Relaxed structures: monolayer Bi2Se3 on Pb(111)

The learned potential PET-MAD placed the sheet on the contact. DFT then relaxed the sheet and the contact's outer planes.

The sheet on a slab of the contact (Bi6Pb16Se9), relaxed in r2SCAN+rVV10:
31
Lattice="0 7.1525 0 -6.1942 -3.5762 0 0 0 32.511" pbc="T T F"
Pb -3.097 -1.788 7.019
Pb 0 0 7.019
Pb -3.097 1.788 7.019
Pb 0 3.576 7.019
Pb -4.13 0 9.731
Pb -1.032 1.788 9.731
Pb -4.13 3.576 9.731
Pb -1.032 5.364 9.731
Pb -5.162 -1.788 12.608
Pb -2.065 0 12.608
Pb -5.162 1.788 12.608
Pb -2.065 3.576 12.608
Pb -3.081 1.74 15.344
Pb -6.14 3.605 15.344
Pb -0.071 3.578 15.346
Pb -3.081 5.372 15.355
Se -4.962 -0.29 18.497
Se -0.844 -0.292 18.518
Se -2.901 3.291 18.493
Bi -4.964 -2.673 20.088
Bi -2.906 0.911 20.1
Bi -0.836 4.47 20.092
Se -2.901 -1.48 22.013
Se -4.967 2.096 22.006
Se -0.837 2.094 22.005
Bi -4.963 -0.29 23.961
Bi -0.838 -0.291 23.962
Bi -2.902 3.29 23.96
Se -4.965 -2.672 25.51
Se -2.9 0.902 25.508
Se -0.838 4.479 25.51

The sheet on a slab of the contact (Bi6Pb20Se9), relaxed in r2SCAN+rVV10:
35
Lattice="0 7.1525 0 -6.1942 -3.5762 0 0 0 35.224" pbc="T T F"
Pb -5.162 -1.788 7.092
Pb -2.065 0 7.092
Pb -5.162 1.788 7.092
Pb -2.065 3.576 7.092
Pb -3.097 -1.788 9.744
Pb 0 0 9.744
Pb -3.097 1.788 9.744
Pb 0 3.576 9.744
Pb -4.13 0 12.599
Pb -1.032 1.788 12.599
Pb -4.13 3.576 12.599
Pb -1.032 5.364 12.599
Pb -5.162 -1.788 15.412
Pb -2.065 0 15.412
Pb -5.162 1.788 15.412
Pb -2.065 3.576 15.412
Pb -6.142 -3.546 18.1
Pb -3.072 1.716 18.101
Pb -0.093 3.586 18.103
Pb -3.091 5.351 18.141
Se -4.917 -0.263 21.157
Se -0.807 -0.266 21.191
Se -2.858 3.323 21.153
Bi -4.921 -2.643 22.762
Bi -2.868 0.942 22.779
Bi -0.793 4.492 22.769
Se -2.858 -1.449 24.683
Se -4.927 2.125 24.684
Se -0.794 2.119 24.678
Bi -4.923 -0.262 26.644
Bi -0.795 -0.264 26.646
Bi -2.86 3.317 26.645
Se -4.922 -2.647 28.194
Se -2.861 0.931 28.191
Se -0.795 4.507 28.194
